Relaxed structures: amorphous C65B30N5 at 2.657 g/cm³

A learned potential made each cell by melting and quenching, and DFT then relaxed it at 0 K.

A cell of the glass, at a fixed density (B29C63N5), relaxed in r2SCAN+rVV10:
97
Lattice="8.932 0 0 0 8.932 0 0 0 8.932" pbc="T T T"
B 8.517 8.328 0.046
N 3.029 5.575 0.335
C 3.11 2.029 0.537
B 6.337 2.552 0.641
C 6.825 4.866 0.578
C 0.544 7.226 0.569
C 7.518 3.532 0.714
C 3.773 4.469 0.749
C 1.724 2.517 0.798
C 0.013 5.835 0.897
C 0.858 1.226 1.139
B 3.059 6.859 1.083
B 6.941 7.365 1.193
C 7.418 5.895 1.393
C 1.699 7.655 1.446
C 6.215 1.457 1.648
C 4.965 0.704 1.694
C 3.68 1.303 1.717
C 1.727 0.175 1.752
N 4.265 7.102 1.849
B 0.593 4.82 1.941
C 8.458 3.454 1.951
C 4.302 4.552 1.978
B 1.318 3.155 2.156
B 5.116 8.206 2.162
B 8.925 1.916 2.317
C 2.782 0.586 2.574
B 4.398 5.915 2.618
C 6.728 8.107 2.588
B 7.144 0.665 2.658
C 7.178 5.289 2.74
B 5.207 2.101 2.817
B 1.42 6.863 2.815
C 4.779 3.575 2.861
C 1.606 5.332 2.974
C 7.799 4.128 3.063
N 8.282 1.2 3.391
C 6.814 7.311 3.731
C 6.467 5.922 3.804
C 3.197 8.885 3.816
B 1.735 3.012 4.019
C 1.994 4.582 4.04
C 4.944 5.705 4.034
C 4.92 4.209 4.093
C 0.979 7.581 4.09
C 5.403 1.404 4.169
B 4.749 0.018 4.327
B 8.352 3.956 4.434
C 2.29 8.045 4.566
B 8.631 1.558 4.733
N 0.381 2.871 4.779
C 7.441 7.432 5.041
C 8.879 7.649 4.991
B 3.321 1.09 5.14
N 2.73 2.393 5.14
C 5.317 3.565 5.241
C 5.676 2.232 5.272
C 2.283 5.007 5.419
B 7.139 5.833 5.351
C 4.668 6.453 5.351
C 8.449 5.022 5.475
C 5.053 7.972 5.509
B 3.143 6.326 5.705
C 8.478 0.836 6.138
B 2.78 3.545 6.103
B 0.195 3.638 6.086
C 0.848 5.141 6.104
C 2.682 7.821 6.056
C 6.475 8.066 6.113
B 0.343 8.49 6.149
B 7.006 0.526 6.24
C 5.669 5.741 6.24
C 3.875 8.817 6.25
C 5.485 4.329 6.38
C 6.015 1.589 6.481
C 1.576 8.204 7.012
C 0.066 2.954 7.389
B 8.818 1.517 7.48
C 0.985 5.706 7.476
C 4.115 0.643 7.58
C 5.158 1.59 7.588
C 5.892 6.255 7.569
C 6.455 7.518 7.562
C 2.754 3.673 7.686
C 5.673 3.969 7.663
B 1.033 7.13 7.931
B 1.7 0.402 8.008
B 2.273 5.104 8.122
C 3.022 0.961 8.385
C 5.207 2.812 8.411
B 1.347 3.237 8.362
B 8.45 3.81 8.438
C 6.038 5.114 8.411
C 0.234 5.059 8.574
C 0.318 0.722 8.72
C 7.086 7.94 8.72
C 3.758 3.265 8.814

A cell of the glass, at a fixed density (B29C63N5), relaxed in r2SCAN+rVV10:
97
Lattice="8.932 0 0 0 8.932 0 0 0 8.932" pbc="T T T"
C 1.738 4.625 0.086
C 5.078 5.1 0.126
B 5.588 1.931 0.29
C 1.606 8.38 0.492
C 1.929 6.979 0.788
C 1.765 1.823 0.907
N 6.773 2.777 0.949
B 4.482 8.495 1.015
B 7.896 1.866 1.15
B 0.323 4.054 1.08
C 7.442 6.314 1.116
C 3.079 2.685 1.237
C 7.607 0.328 1.323
C 0.426 2.455 1.34
B 2.498 4.145 1.336
C 1.911 0.41 1.42
C 5.074 0.956 1.415
C 5.44 4.97 1.654
C 2.895 6.619 1.771
B 6.251 3.563 2.005
C 8.419 6.823 2.02
B 6.278 0.354 2.137
B 3.948 1.772 2.113
B 6.237 6.319 2.075
C 3.07 5.294 2.166
C 3.775 7.719 2.185
B 8.449 8.338 2.197
C 0.138 4.592 2.587
C 4.313 4.744 2.561
C 0.298 2.313 2.804
B 2.687 8.855 2.802
C 0.028 5.933 3.005
N 3.401 1.162 3.257
C 5.758 3.031 3.443
C 0.306 3.538 3.467
C 6.041 7.077 3.463
B 4.456 7.367 3.534
C 6.214 8.583 3.531
C 0.117 8.808 3.48
C 4.537 3.714 3.55
C 0.314 1.246 3.718
C 2.179 8.082 4.159
C 0.3 6.392 4.295
C 3.429 1.74 4.41
C 0.641 7.814 4.432
C 3.549 3.225 4.522
C 3.373 7.314 4.641
C 6.056 0.38 4.732
B 6.066 1.975 4.689
B 6.545 6.446 4.791
C 0.617 3.321 4.903
C 0.494 1.852 5.002
B 2.178 3.841 5.072
N 6.396 5.127 5.338
C 3.408 0.999 5.59
C 0.5 5.59 5.604
B 2.932 8.504 5.605
B 7.244 4.054 5.663
C 2.022 5.287 5.738
B 3.239 6.253 5.703
B 1.165 8.572 5.715
C 8.771 4.221 5.861
C 6.656 2.652 5.959
C 5.927 8.559 5.978
C 0.677 1.049 6.058
B 3.693 3.276 6.086
C 6.637 7.313 6.083
C 3.575 1.867 6.625
C 2.391 4.159 6.722
B 5.907 5.766 6.655
N 0.121 6.433 6.683
C 4.255 5.826 6.785
B 7.965 7.302 6.905
C 2.045 8.063 7.009
C 7.054 2.018 7.144
C 3.875 4.439 7.106
C 0.03 3.75 7.437
B 1.377 6.707 7.388
B 5.384 8.911 7.397
C 0.597 1.34 7.512
C 8.418 2.336 7.497
C 1.54 3.673 7.84
C 6.327 1.052 7.969
C 3.315 1.564 7.964
N 8.241 8.16 8.01
B 4.473 6.525 8.146
B 0.717 8.739 8.121
B 3.126 8.835 8.058
B 1.793 2.111 8.227
C 6.272 5.302 8.175
C 4.276 3.984 8.379
C 4.496 8.037 8.437
B 7.356 0.087 8.746
C 8.458 4.515 8.682
C 1.652 6.029 8.75
C 4.053 2.628 8.875
C 7.472 5.474 8.918

A cell of the glass, at a fixed density (B31C67N5), relaxed in r2SCAN+rVV10:
103
Lattice="9.1103 0 0 0 9.1103 0 0 0 9.1103" pbc="T T T"
C 3.335 4.304 0.017
C 5.338 0.432 0.093
N 8.649 5.031 0.434
B 6.196 6.926 0.362
B 2.611 6.855 0.559
C 7.215 1.987 0.744
B 4.656 6.602 0.825
B 0.833 4.616 0.943
C 6.461 0.696 0.978
C 6.334 3.311 0.971
C 2.863 1.631 1.132
C 0.44 1.775 1.238
C 8.676 7.53 1.336
B 7.22 8.016 1.321
B 8 6.007 1.373
B 3.637 4.032 1.557
B 4.911 2.965 1.655
C 1.643 1.355 1.785
C 8.25 1.96 1.917
C 4.025 1.701 1.986
N 2.562 7.183 1.985
C 7.083 4.014 2.081
B 5.787 6.487 2.142
B 3.955 7.38 2.109
C 6.825 0.056 2.337
C 1.282 4.685 2.446
C 6.985 5.428 2.487
C 8.096 3.265 2.553
C 2.648 4.405 2.715
C 0.087 7.697 2.776
C 7.996 0.9 2.949
C 1.538 0.793 3.042
B 1.552 7.134 3.008
C 5.024 7.578 3.138
C 3.944 1.153 3.296
C 0.266 0.183 3.416
C 5.947 8.709 3.455
C 0.5 4.686 3.721
C 8.767 3.588 3.789
C 2.685 0.836 3.869
B 7.694 5.788 3.874
C 3.151 4.241 4.041
C 8.286 7.207 3.97
C 5.179 0.83 4.093
B 4.479 3.719 4.105
C 6.132 1.932 4.156
C 7.518 1.552 4.333
C 5.79 3.256 4.352
C 1.785 6.748 4.488
B 4.537 7.097 4.536
C 6.941 8.103 4.491
C 0.209 0.053 4.915
C 8.255 2.791 4.909
C 1.072 5.342 4.934
C 3.117 6.86 5.139
B 0.327 7.509 5.134
B 7.734 0.196 5.206
C 2.449 1.005 5.273
B 6.922 3.78 5.32
N 7.406 5.273 5.313
B 2.357 4.466 5.361
C 5.954 7.357 5.393
C 4.947 0.697 5.651
C 1.151 0.824 5.681
B 8.909 5.54 6.013
B 6.288 6.029 5.979
B 3.648 1.31 6.19
B 4.978 8.312 6.197
C 8.908 2.817 6.292
N 7.296 0.431 6.649
B 6.042 1.385 6.737
N 2.645 4.042 6.74
B 2.995 6.764 6.651
C 0.313 7.128 6.705
C 0.614 1.518 6.848
C 6.492 3.093 6.757
B 0.149 4.166 6.97
C 5.514 5.468 7.216
C 1.621 7.019 7.321
B 8.354 1.008 7.47
C 7.844 3.158 7.503
C 5.444 3.939 7.526
C 4.435 7.682 7.519
C 1.551 4.159 7.602
C 4.213 6.232 7.601
C 3.838 1.744 7.691
B 3.862 3.589 7.697
C 7.508 8.562 7.709
C 8.616 7.723 7.779
C 5.126 1.249 8.02
C 1.328 1.818 8.109
B 7.941 4.747 8.336
C 6.447 5.595 8.52
C 8.065 2.089 8.583
B 2.725 1.711 8.708
C 1.525 7.296 8.716
C 6.098 4.201 8.876
B 6.626 8.555 8.928
C 0.323 2.041 9.043
C 1.88 4.306 8.953
C 3.713 5.82 8.98
B 4.788 8.12 8.973
C 0.223 7.584 9.097
